Relaxed structures from a DFT study of Ru(EtCp)2 adsorbed on TiN(111), with a full layer of O in the places of the next N

They can include metastable forms and reference structures, such as a clean host or a free molecule. Learned potentials proposed many of the starting structures, and made any amorphous part.

A slab (C14H18N57O38RuTi76), relaxed in r2SCAN+rVV10 with the first 76 atoms held:
204
Lattice="13.0203 0 0 -6.5102 11.2759 0 0 0 33" pbc="T T F"
O 1.713 0.198 5
O 6.853 0.791 5
O 11.992 1.385 5
O 4.112 1.978 5
O 9.251 2.572 5
O 1.371 3.165 5
O 6.51 3.759 5
O -1.371 4.352 5
O 3.769 4.946 5
O 8.909 5.539 5
O 1.028 6.133 5
O 6.168 6.726 5
O -1.713 7.319 5
O 3.426 7.913 5
O -4.454 8.506 5
O 0.685 9.1 5
O 5.825 9.693 5
O -2.056 10.287 5
O 3.084 10.88 5
Ti 3.426 0.396 5.95
Ti 8.566 0.989 5.95
Ti 0.685 1.583 5.95
Ti 5.825 2.176 5.95
Ti 10.964 2.769 5.95
Ti 3.084 3.363 5.95
Ti 8.223 3.957 5.95
Ti 0.343 4.55 5.95
Ti 5.482 5.143 5.95
Ti -2.398 5.737 5.95
Ti 2.741 6.33 5.95
Ti 7.881 6.924 5.95
Ti 0 7.517 5.95
Ti 5.14 8.111 5.95
Ti -2.741 8.704 5.95
Ti 2.398 9.298 5.95
Ti -5.482 9.891 5.95
Ti -0.343 10.485 5.95
Ti 4.797 11.078 5.95
N 0 0 7.17
N 5.14 0.594 7.17
N 10.279 1.187 7.17
N 2.398 1.78 7.17
N 7.538 2.374 7.17
N -0.343 2.967 7.17
N 4.797 3.561 7.17
N 9.937 4.154 7.17
N 2.056 4.748 7.17
N 7.195 5.341 7.17
N -0.685 5.935 7.17
N 4.454 6.528 7.17
N -3.426 7.122 7.17
N 1.713 7.715 7.17
N 6.853 8.309 7.17
N -1.028 8.902 7.17
N 4.112 9.495 7.17
N -3.769 10.089 7.17
N 1.371 10.682 7.17
Ti 1.713 0.198 8.389
Ti 6.853 0.791 8.389
Ti 11.992 1.385 8.389
Ti 4.112 1.978 8.389
Ti 9.251 2.572 8.389
Ti 1.371 3.165 8.389
Ti 6.51 3.759 8.389
Ti -1.371 4.352 8.389
Ti 3.769 4.946 8.389
Ti 8.909 5.539 8.389
Ti 1.028 6.133 8.389
Ti 6.168 6.726 8.389
Ti -1.713 7.319 8.389
Ti 3.426 7.913 8.389
Ti -4.454 8.506 8.389
Ti 0.685 9.1 8.389
Ti 5.825 9.693 8.389
Ti -2.056 10.287 8.389
Ti 3.084 10.88 8.389
N 3.425 0.397 9.607
N 8.574 0.99 9.611
N 0.681 1.575 9.611
N 5.83 2.174 9.613
N 10.965 2.759 9.609
N 3.081 3.359 9.611
N 8.224 3.954 9.609
N 0.35 4.568 9.598
N 5.48 5.148 9.613
N -2.4 5.729 9.612
N 2.742 6.331 9.607
N 7.893 6.907 9.597
N 0.008 7.519 9.612
N 5.135 8.117 9.611
N -2.745 8.71 9.613
N 2.406 9.304 9.609
N -5.491 9.894 9.609
N -0.361 10.481 9.598
N 4.796 11.078 9.605
Ti 5.13 0.59 10.818
Ti 2.384 1.768 10.833
Ti 7.553 2.368 10.835
Ti -0.326 3.007 10.779
Ti 4.797 3.56 10.798
Ti 9.946 4.123 10.822
Ti 2.062 4.756 10.819
Ti 7.203 5.331 10.819
Ti -0.69 5.943 10.816
Ti 4.449 6.545 10.832
Ti -3.419 7.121 10.814
Ti 1.738 7.735 10.823
Ti 6.879 8.269 10.777
Ti -1.03 8.894 10.818
Ti -3.799 10.1 10.822
Ti 1.328 10.681 10.781
Ti 10.307 1.151 10.876
Ti 4.129 9.537 10.871
Ti 6.466 11.269 10.867
N 12.014 1.437 12.005
N 5.861 9.642 11.998
N 3.028 10.876 12.006
N 1.717 0.194 12.052
N 6.852 0.78 12.056
N 4.109 1.979 12.063
N 9.252 2.572 12.058
N 1.365 3.172 12.052
N 6.51 3.756 12.063
N -1.361 4.349 12.055
N 3.771 4.945 12.064
N 8.912 5.532 12.06
N 1.032 6.14 12.062
N 6.179 6.728 12.054
N -1.712 7.319 12.065
N 3.428 7.908 12.053
N -4.459 8.494 12.054
N 0.679 9.107 12.054
N -2.066 10.286 12.062
Ti 8.603 0.959 13.217
Ti 0.645 1.567 13.194
Ti 10.983 2.729 13.217
Ti 5.151 8.149 13.209
Ti 2.425 9.33 13.196
Ti -5.523 9.89 13.204
Ti 3.397 0.386 13.342
Ti 5.835 2.176 13.297
Ti 3.082 3.351 13.302
Ti 8.246 3.93 13.337
Ti 0.334 4.512 13.318
Ti 5.476 5.142 13.293
Ti -2.402 5.731 13.294
Ti 2.755 6.357 13.339
Ti 7.855 6.952 13.34
Ti 0.014 7.511 13.307
Ti -2.737 8.711 13.297
Ti -0.302 10.492 13.324
O 5.131 0.585 14.229
O 2.39 1.775 14.229
O 7.54 2.37 14.229
O 4.795 3.558 14.234
O 9.939 4.153 14.225
O 2.055 4.753 14.23
O 7.204 5.339 14.23
O -0.682 5.929 14.233
O 4.457 6.535 14.232
O -3.434 7.118 14.231
O 1.719 7.721 14.232
O 6.848 8.316 14.245
O -1.026 8.905 14.231
O -3.781 10.087 14.233
O 1.38 10.681 14.249
O -0.343 2.956 14.25
O 4.132 9.525 14.342
O 6.478 11.263 14.335
O 10.294 1.169 14.395
Ti 4.804 11.073 15.011
H -0.321 1.825 16.04
H 2.459 10.579 16.003
H -1.646 3.73 16.42
H 4.039 8.408 16.489
H -5.438 10.794 16.452
H 10.001 2.709 16.831
C 2.96 10.332 16.934
C -0.266 1.256 16.962
C 0.501 0.059 17.19
C 10.687 3.464 17.223
C 3.747 9.159 17.206
H 10.108 4.357 17.46
Ru 4.897 10.975 17.782
C -0.801 1.708 18.209
C 2.743 11.013 18.168
H 8.682 0.645 18.293
C -1.586 2.957 18.449
C 4.011 9.136 18.6
C -6.082 11.039 18.576
H -0.883 3.727 18.791
H 4.594 8.387 19.112
H -5.62 10.196 19.066
C -0.367 0.774 19.199
C 3.381 10.271 19.209
H 10.746 2.785 19.284
H 12.396 0.822 20.247
C 3.324 10.594 20.67
H 9.947 0.398 20.803
H 2.311 10.358 21.017
H 5.355 10.008 21.177
H 4.148 8.763 21.489
C 4.333 9.838 21.522
H 4.27 10.152 22.564

A slab (C14H18N57O38RuTi76), relaxed in r2SCAN+rVV10 with the first 76 atoms held:
204
Lattice="13.0203 0 0 -6.5102 11.2759 0 0 0 33" pbc="T T F"
O 1.713 0.198 5
O 6.853 0.791 5
O 11.992 1.385 5
O 4.112 1.978 5
O 9.251 2.572 5
O 1.371 3.165 5
O 6.51 3.759 5
O -1.371 4.352 5
O 3.769 4.946 5
O 8.909 5.539 5
O 1.028 6.133 5
O 6.168 6.726 5
O -1.713 7.319 5
O 3.426 7.913 5
O -4.454 8.506 5
O 0.685 9.1 5
O 5.825 9.693 5
O -2.056 10.287 5
O 3.084 10.88 5
Ti 3.426 0.396 5.95
Ti 8.566 0.989 5.95
Ti 0.685 1.583 5.95
Ti 5.825 2.176 5.95
Ti 10.964 2.769 5.95
Ti 3.084 3.363 5.95
Ti 8.223 3.957 5.95
Ti 0.343 4.55 5.95
Ti 5.482 5.143 5.95
Ti -2.398 5.737 5.95
Ti 2.741 6.33 5.95
Ti 7.881 6.924 5.95
Ti 0 7.517 5.95
Ti 5.14 8.111 5.95
Ti -2.741 8.704 5.95
Ti 2.398 9.298 5.95
Ti -5.482 9.891 5.95
Ti -0.343 10.485 5.95
Ti 4.797 11.078 5.95
N 0 0 7.17
N 5.14 0.594 7.17
N 10.279 1.187 7.17
N 2.398 1.78 7.17
N 7.538 2.374 7.17
N -0.343 2.967 7.17
N 4.797 3.561 7.17
N 9.937 4.154 7.17
N 2.056 4.748 7.17
N 7.195 5.341 7.17
N -0.685 5.935 7.17
N 4.454 6.528 7.17
N -3.426 7.122 7.17
N 1.713 7.715 7.17
N 6.853 8.309 7.17
N -1.028 8.902 7.17
N 4.112 9.495 7.17
N -3.769 10.089 7.17
N 1.371 10.682 7.17
Ti 1.713 0.198 8.389
Ti 6.853 0.791 8.389
Ti 11.992 1.385 8.389
Ti 4.112 1.978 8.389
Ti 9.251 2.572 8.389
Ti 1.371 3.165 8.389
Ti 6.51 3.759 8.389
Ti -1.371 4.352 8.389
Ti 3.769 4.946 8.389
Ti 8.909 5.539 8.389
Ti 1.028 6.133 8.389
Ti 6.168 6.726 8.389
Ti -1.713 7.319 8.389
Ti 3.426 7.913 8.389
Ti -4.454 8.506 8.389
Ti 0.685 9.1 8.389
Ti 5.825 9.693 8.389
Ti -2.056 10.287 8.389
Ti 3.084 10.88 8.389
N 3.417 0.399 9.61
N 8.547 0.986 9.598
N 0.685 1.581 9.606
N 5.824 2.176 9.607
N 10.972 2.769 9.61
N 3.081 3.355 9.611
N 8.228 3.954 9.612
N 0.344 4.54 9.608
N 5.479 5.139 9.612
N -2.398 5.734 9.608
N 2.749 6.349 9.597
N 7.879 6.929 9.613
N -0.002 7.51 9.611
N 5.141 8.111 9.607
N -2.729 8.688 9.598
N 2.407 9.299 9.612
N -5.486 9.897 9.612
N -0.347 10.49 9.613
N 4.805 11.084 9.609
Ti 5.108 0.604 10.822
Ti 10.236 1.184 10.78
Ti 7.528 2.371 10.819
Ti 4.784 3.547 10.834
Ti 9.951 4.149 10.832
Ti 2.075 4.787 10.778
Ti 7.196 5.34 10.796
Ti -0.678 5.904 10.818
Ti 4.46 6.537 10.819
Ti -3.419 7.112 10.82
Ti 1.709 7.723 10.817
Ti 6.849 8.325 10.834
Ti -1.019 8.901 10.817
Ti 4.138 9.515 10.823
Ti -3.743 10.05 10.779
Ti 1.368 10.674 10.817
Ti 0.017 0.041 10.873
Ti 2.355 1.773 10.87
Ti -0.315 2.931 10.871
N 1.75 0.147 12.004
N 11.935 1.377 12.004
N 1.396 3.217 12.002
N 6.844 0.791 12.061
N 4.116 1.976 12.054
N 9.248 2.559 12.055
N 6.508 3.759 12.062
N -1.372 4.354 12.051
N 3.762 4.953 12.054
N 8.908 5.535 12.062
N 1.039 6.133 12.052
N 6.17 6.726 12.062
N -1.709 7.312 12.06
N 3.432 7.919 12.062
N -4.442 8.509 12.056
N 0.686 9.099 12.064
N 5.825 9.689 12.056
N -2.061 10.275 12.055
N 3.077 10.889 12.056
Ti 3.39 0.395 13.21
Ti 10.995 2.737 13.209
Ti 3.044 3.351 13.207
Ti 0.363 4.515 13.198
Ti -5.47 9.926 13.211
Ti 4.82 11.111 13.208
Ti 8.611 0.996 13.336
Ti 5.796 2.167 13.345
Ti 8.234 3.959 13.293
Ti 5.484 5.133 13.295
Ti -2.373 5.712 13.33
Ti 2.733 6.291 13.33
Ti 7.877 6.921 13.294
Ti -0.006 7.511 13.295
Ti 5.153 8.14 13.342
Ti -2.768 8.733 13.339
Ti 2.408 9.29 13.299
Ti -0.337 10.49 13.294
O 5.135 0.591 14.229
O 7.531 2.365 14.23
O 4.794 3.558 14.229
O 9.941 4.149 14.228
O 2.052 4.737 14.25
O 7.195 5.339 14.234
O -0.68 5.928 14.231
O 4.453 6.534 14.23
O -3.417 7.118 14.231
O 1.717 7.708 14.232
O 6.855 8.309 14.228
O -1.034 8.898 14.232
O 4.114 9.497 14.231
O 1.373 10.687 14.231
O 0.012 0.023 14.343
O 10.29 1.189 14.254
O 2.376 1.776 14.343
O -0.331 2.954 14.345
O -3.774 10.096 14.253
Ti 0.686 1.585 14.974
H 0.504 4.72 16.166
H -1.921 4.245 16.486
H 2.394 0.075 17.019
H 6.242 10.809 17.047
C 0.181 0.51 17.127
C 1.599 0.799 17.116
H 11.424 1.89 17.102
C 1.754 2.238 17.142
H 2.693 2.766 17.071
C 0.151 4.322 17.122
C -0.525 1.771 17.153
C 0.443 2.854 17.166
C -1.321 4.661 17.298
H -1.46 5.742 17.273
H 0.759 4.816 17.885
H -1.71 4.282 18.248
Ru 0.71 1.582 18.924
H 2.482 4.499 19.366
H 0.066 4.697 20.192
H 2.186 5.938 20.345
C 2.215 4.849 20.366
C 1.375 0.538 20.715
C -0.049 0.622 20.727
C 1.894 1.868 20.726
C -0.404 2.005 20.741
H 2.939 2.135 20.707
H 11.612 2.401 20.738
C 0.795 2.788 20.747
H -4.553 10.906 20.686
H 5.775 11.066 20.709
C 0.871 4.281 20.804
H 3.013 4.551 21.047
H 0.661 4.597 21.833

A slab (C14H18N57O38RuTi76), relaxed in r2SCAN+rVV10 with the first 76 atoms held:
204
Lattice="13.0203 0 0 -6.5102 11.2759 0 0 0 33" pbc="T T F"
O 1.713 0.198 5
O 6.853 0.791 5
O 11.992 1.385 5
O 4.112 1.978 5
O 9.251 2.572 5
O 1.371 3.165 5
O 6.51 3.759 5
O -1.371 4.352 5
O 3.769 4.946 5
O 8.909 5.539 5
O 1.028 6.133 5
O 6.168 6.726 5
O -1.713 7.319 5
O 3.426 7.913 5
O -4.454 8.506 5
O 0.685 9.1 5
O 5.825 9.693 5
O -2.056 10.287 5
O 3.084 10.88 5
Ti 3.426 0.396 5.95
Ti 8.566 0.989 5.95
Ti 0.685 1.583 5.95
Ti 5.825 2.176 5.95
Ti 10.964 2.769 5.95
Ti 3.084 3.363 5.95
Ti 8.223 3.957 5.95
Ti 0.343 4.55 5.95
Ti 5.482 5.143 5.95
Ti -2.398 5.737 5.95
Ti 2.741 6.33 5.95
Ti 7.881 6.924 5.95
Ti 0 7.517 5.95
Ti 5.14 8.111 5.95
Ti -2.741 8.704 5.95
Ti 2.398 9.298 5.95
Ti -5.482 9.891 5.95
Ti -0.343 10.485 5.95
Ti 4.797 11.078 5.95
N 0 0 7.17
N 5.14 0.594 7.17
N 10.279 1.187 7.17
N 2.398 1.78 7.17
N 7.538 2.374 7.17
N -0.343 2.967 7.17
N 4.797 3.561 7.17
N 9.937 4.154 7.17
N 2.056 4.748 7.17
N 7.195 5.341 7.17
N -0.685 5.935 7.17
N 4.454 6.528 7.17
N -3.426 7.122 7.17
N 1.713 7.715 7.17
N 6.853 8.309 7.17
N -1.028 8.902 7.17
N 4.112 9.495 7.17
N -3.769 10.089 7.17
N 1.371 10.682 7.17
Ti 1.713 0.198 8.389
Ti 6.853 0.791 8.389
Ti 11.992 1.385 8.389
Ti 4.112 1.978 8.389
Ti 9.251 2.572 8.389
Ti 1.371 3.165 8.389
Ti 6.51 3.759 8.389
Ti -1.371 4.352 8.389
Ti 3.769 4.946 8.389
Ti 8.909 5.539 8.389
Ti 1.028 6.133 8.389
Ti 6.168 6.726 8.389
Ti -1.713 7.319 8.389
Ti 3.426 7.913 8.389
Ti -4.454 8.506 8.389
Ti 0.685 9.1 8.389
Ti 5.825 9.693 8.389
Ti -2.056 10.287 8.389
Ti 3.084 10.88 8.389
N 3.426 0.395 9.607
N 8.566 0.989 9.607
N 0.686 1.581 9.606
N 5.825 2.175 9.607
N 10.964 2.768 9.606
N 3.085 3.362 9.607
N 8.224 3.956 9.607
N 0.343 4.549 9.606
N 5.482 5.143 9.607
N -2.399 5.736 9.606
N 2.742 6.33 9.606
N 7.88 6.923 9.607
N 0 7.517 9.606
N 5.14 8.11 9.607
N -2.74 8.703 9.607
N 2.398 9.297 9.608
N -5.482 9.89 9.607
N -0.342 10.484 9.607
N 4.797 11.077 9.607
Ti 0 -0.001 10.813
Ti 5.139 0.591 10.815
Ti 10.277 1.185 10.814
Ti 2.398 1.78 10.815
Ti 7.538 2.373 10.815
Ti -0.343 2.965 10.813
Ti 4.798 3.559 10.815
Ti 9.939 4.154 10.815
Ti 2.057 4.747 10.811
Ti 7.195 5.339 10.814
Ti -0.685 5.934 10.812
Ti 4.455 6.528 10.814
Ti -3.428 7.12 10.812
Ti 1.713 7.712 10.815
Ti 6.854 8.307 10.815
Ti -1.027 8.902 10.813
Ti 4.112 9.494 10.815
Ti -3.768 10.086 10.814
Ti 1.372 10.682 10.815
N 1.713 0.196 12.057
N 6.853 0.789 12.058
N 11.994 1.382 12.056
N 4.113 1.976 12.057
N 9.251 2.568 12.056
N 1.372 3.16 12.053
N 6.511 3.756 12.057
N -1.372 4.349 12.052
N 3.77 4.943 12.055
N 8.909 5.537 12.055
N 1.03 6.133 12.052
N 6.168 6.724 12.056
N -1.712 7.317 12.053
N 3.428 7.911 12.057
N -4.454 8.505 12.055
N 0.686 9.098 12.056
N 5.825 9.691 12.057
N -2.055 10.286 12.057
N 3.084 10.879 12.058
Ti 3.431 0.39 13.3
Ti 8.571 0.983 13.302
Ti 0.687 1.581 13.306
Ti 5.829 2.172 13.299
Ti 10.969 2.766 13.292
Ti 3.087 3.36 13.297
Ti 8.227 3.951 13.295
Ti 0.343 4.547 13.27
Ti 5.489 5.138 13.295
Ti -2.392 5.73 13.291
Ti 2.745 6.325 13.294
Ti 7.888 6.918 13.294
Ti 0.006 7.51 13.297
Ti 5.143 8.105 13.303
Ti -2.739 8.701 13.288
Ti 2.403 9.293 13.296
Ti -5.478 9.887 13.298
Ti -0.34 10.478 13.299
Ti 4.8 11.074 13.296
O 5.14 0.59 14.228
O 10.28 1.186 14.229
O 2.398 1.779 14.226
O 7.539 2.371 14.228
O -0.343 2.965 14.226
O 4.795 3.559 14.228
O 9.938 4.152 14.229
O 2.055 4.743 14.223
O 7.198 5.338 14.228
O -0.685 5.934 14.225
O 4.456 6.525 14.228
O -3.423 7.117 14.226
O 1.712 7.711 14.228
O 6.852 8.307 14.224
O -1.027 8.894 14.229
O 4.113 9.492 14.228
O -3.769 10.085 14.227
O 1.37 10.679 14.229
O -6.509 11.274 14.226
H -1.741 7.344 16.212
H 0.792 4.569 16.254
H 9.219 5.495 16.384
H 2.981 5.54 16.508
H 8.11 7.75 16.615
H 6.942 6.434 16.767
H -1.429 3.166 16.854
H 2.015 6.91 17.054
C 0.447 4.322 17.245
C 7.812 6.9 17.232
C 2.801 6.21 17.349
C -1.817 7.24 17.282
C 8.962 5.899 17.366
H 3.718 6.776 17.52
C -0.73 3.58 17.564
H 8.648 5.051 17.982
C -2.851 6.534 17.975
H -0.021 8.354 18.021
H 7.516 7.287 18.209
C -0.903 7.771 18.241
Ru -0.914 5.589 18.41
C 1.1 4.696 18.46
C 2.4 5.429 18.594
H 3.183 4.696 18.826
C -0.815 3.49 18.986
C -2.564 6.638 19.374
H -1.591 2.991 19.546
C 0.309 4.181 19.537
H 2.343 6.094 19.461
C -1.365 7.398 19.539
H -3.159 6.209 20.167
H -0.894 7.647 20.478
H 0.532 4.294 20.588

The free adsorbate (C14H18Ru), relaxed in r2SCAN+rVV10:
33
C14H18Ru
Ru 0.299 -0.484 -0.552
C 1.589 0.875 -1.666
C 1.185 1.51 -0.446
C 0.46 2.811 -0.3
C -0.494 3.125 -1.445
C 1.683 0.706 0.63
C 2.382 -0.412 0.08
C 2.323 -0.307 -1.343
H 1.372 1.227 -2.663
H -0.086 2.798 0.648
H 1.2 3.617 -0.214
H 0.041 3.233 -2.389
H -1.028 4.059 -1.262
H -1.224 2.323 -1.565
H 1.554 0.924 1.68
H 2.871 -1.194 0.639
H 2.758 -0.997 -2.049
C -0.658 -2.375 -0.046
C -1.308 -1.316 0.669
C -1.468 -1.192 2.152
C -0.325 -1.797 2.956
C -1.861 -0.427 -0.308
C -1.552 -0.928 -1.609
C -0.807 -2.135 -1.446
H -0.14 -3.211 0.396
H -1.579 -0.132 2.4
H -2.41 -1.673 2.445
H 0.627 -1.348 2.664
H -0.25 -2.873 2.792
H -0.472 -1.636 4.025
H -2.425 0.467 -0.086
H -1.834 -0.478 -2.549
H -0.425 -2.758 -2.24

A slab (C14H18N57O38RuTi76), relaxed in rev-vdW-DF2 with the first 76 atoms held:
204
Lattice="13.0385 0 0 -6.5193 11.2917 0 0 0 33.0462" pbc="T T F"
O 1.715 0.198 5.007
O 6.863 0.792 5.007
O 12.009 1.387 5.007
O 4.118 1.981 5.007
O 9.264 2.576 5.007
O 1.373 3.169 5.007
O 6.519 3.764 5.007
O -1.373 4.358 5.007
O 3.774 4.953 5.007
O 8.921 5.547 5.007
O 1.029 6.142 5.007
O 6.177 6.735 5.007
O -1.715 7.329 5.007
O 3.431 7.924 5.007
O -4.46 8.518 5.007
O 0.686 9.113 5.007
O 5.833 9.707 5.007
O -2.059 10.301 5.007
O 3.088 10.895 5.007
Ti 3.431 0.397 5.958
Ti 8.578 0.99 5.958
Ti 0.686 1.585 5.958
Ti 5.833 2.179 5.958
Ti 10.979 2.773 5.958
Ti 3.088 3.368 5.958
Ti 8.234 3.962 5.958
Ti 0.344 4.556 5.958
Ti 5.49 5.15 5.958
Ti -2.401 5.745 5.958
Ti 2.745 6.339 5.958
Ti 7.892 6.934 5.958
Ti 0 7.527 5.958
Ti 5.147 8.122 5.958
Ti -2.745 8.716 5.958
Ti 2.401 9.311 5.958
Ti -5.49 9.905 5.958
Ti -0.344 10.5 5.958
Ti 4.804 11.094 5.958
N 0 0 7.18
N 5.147 0.595 7.18
N 10.293 1.189 7.18
N 2.401 1.782 7.18
N 7.549 2.377 7.18
N -0.344 2.971 7.18
N 4.804 3.566 7.18
N 9.951 4.16 7.18
N 2.059 4.755 7.18
N 7.205 5.348 7.18
N -0.686 5.943 7.18
N 4.46 6.537 7.18
N -3.431 7.132 7.18
N 1.715 7.726 7.18
N 6.863 8.321 7.18
N -1.029 8.915 7.18
N 4.118 9.508 7.18
N -3.774 10.103 7.18
N 1.373 10.697 7.18
Ti 1.715 0.198 8.401
Ti 6.863 0.792 8.401
Ti 12.009 1.387 8.401
Ti 4.118 1.981 8.401
Ti 9.264 2.576 8.401
Ti 1.373 3.169 8.401
Ti 6.519 3.764 8.401
Ti -1.373 4.358 8.401
Ti 3.774 4.953 8.401
Ti 8.921 5.547 8.401
Ti 1.029 6.142 8.401
Ti 6.177 6.735 8.401
Ti -1.715 7.329 8.401
Ti 3.431 7.924 8.401
Ti -4.46 8.518 8.401
Ti 0.686 9.113 8.401
Ti 5.833 9.707 8.401
Ti -2.059 10.301 8.401
Ti 3.088 10.895 8.401
N 3.43 0.397 9.62
N 8.585 0.991 9.624
N 0.682 1.578 9.623
N 5.838 2.178 9.626
N 10.98 2.764 9.621
N 3.085 3.364 9.624
N 8.235 3.96 9.622
N 0.351 4.574 9.611
N 5.488 5.155 9.626
N -2.404 5.738 9.625
N 2.746 6.339 9.621
N 7.904 6.917 9.61
N 0.006 7.529 9.625
N 5.143 8.128 9.624
N -2.748 8.721 9.626
N 2.409 9.316 9.622
N -5.498 9.908 9.622
N -0.361 10.496 9.611
N 4.803 11.093 9.619
Ti 5.138 0.592 10.835
Ti 2.389 1.772 10.846
Ti 7.561 2.372 10.848
Ti -0.328 3.009 10.795
Ti 4.803 3.565 10.817
Ti 9.958 4.133 10.837
Ti 2.064 4.761 10.837
Ti 7.212 5.34 10.836
Ti -0.69 5.949 10.832
Ti 4.457 6.553 10.845
Ti -3.425 7.132 10.831
Ti 1.737 7.744 10.838
Ti 6.887 8.283 10.794
Ti -1.031 8.908 10.834
Ti -3.801 10.112 10.837
Ti 1.332 10.696 10.797
Ti 10.319 1.155 10.886
Ti 4.133 9.547 10.882
Ti 6.479 11.285 10.878
N 12.028 1.434 12.023
N 5.865 9.66 12.017
N 3.038 10.891 12.024
N 1.719 0.194 12.065
N 6.862 0.783 12.07
N 4.115 1.981 12.078
N 9.264 2.576 12.071
N 1.367 3.175 12.066
N 6.519 3.761 12.078
N -1.364 4.355 12.069
N 3.775 4.953 12.079
N 8.924 5.54 12.076
N 1.033 6.148 12.078
N 6.186 6.738 12.069
N -1.715 7.33 12.079
N 3.433 7.92 12.068
N -4.465 8.507 12.069
N 0.681 9.119 12.068
N -2.068 10.301 12.078
Ti 8.609 0.96 13.232
Ti 0.646 1.573 13.211
Ti 11.001 2.736 13.233
Ti 5.161 8.158 13.229
Ti 2.423 9.344 13.214
Ti -5.53 9.901 13.221
Ti 5.843 2.18 13.315
Ti 3.086 3.354 13.32
Ti 0.335 4.523 13.331
Ti 5.483 5.151 13.312
Ti -2.406 5.738 13.313
Ti 0.015 7.521 13.325
Ti -2.743 8.725 13.318
Ti -0.309 10.505 13.336
Ti 3.402 0.388 13.355
Ti 8.256 3.936 13.353
Ti 2.758 6.364 13.353
Ti 7.869 6.958 13.351
O 5.139 0.587 14.256
O 2.391 1.778 14.257
O 7.551 2.372 14.257
O -0.344 2.958 14.275
O 4.801 3.564 14.261
O 9.954 4.157 14.252
O 2.058 4.759 14.257
O 7.213 5.346 14.257
O -0.684 5.938 14.261
O 4.463 6.546 14.259
O -3.437 7.129 14.258
O 1.722 7.733 14.259
O 6.857 8.329 14.27
O -1.028 8.917 14.258
O -3.788 10.102 14.261
O 1.383 10.697 14.272
O 10.306 1.174 14.417
O 4.135 9.536 14.371
O 6.486 11.279 14.359
Ti 4.808 11.09 15.042
H 2.441 10.646 16.024
H -0.277 1.828 16.092
H -1.621 3.759 16.488
H -5.456 10.762 16.49
H 3.969 8.435 16.564
C -0.236 1.248 17.016
H 10.024 2.77 16.96
C 2.935 10.404 16.969
C 0.5 0.025 17.236
C 10.751 3.51 17.326
C 3.689 9.211 17.271
H 10.204 4.426 17.587
Ru 4.888 11.01 17.832
C 2.725 11.117 18.192
H 8.689 0.756 18.294
C -0.76 1.707 18.271
C -1.505 2.983 18.527
C -6.101 11.01 18.625
C 3.938 9.207 18.673
H -0.762 3.741 18.84
H -5.655 10.146 19.112
H 4.494 8.442 19.209
C -0.35 0.75 19.257
C 3.331 10.373 19.257
H 10.869 2.837 19.395
H 12.437 0.802 20.315
C 3.247 10.717 20.717
H 9.908 0.511 20.843
H 2.21 10.514 21.04
H 5.255 10.09 21.316
H 4.002 8.861 21.58
C 4.207 9.941 21.616
H 4.104 10.263 22.661
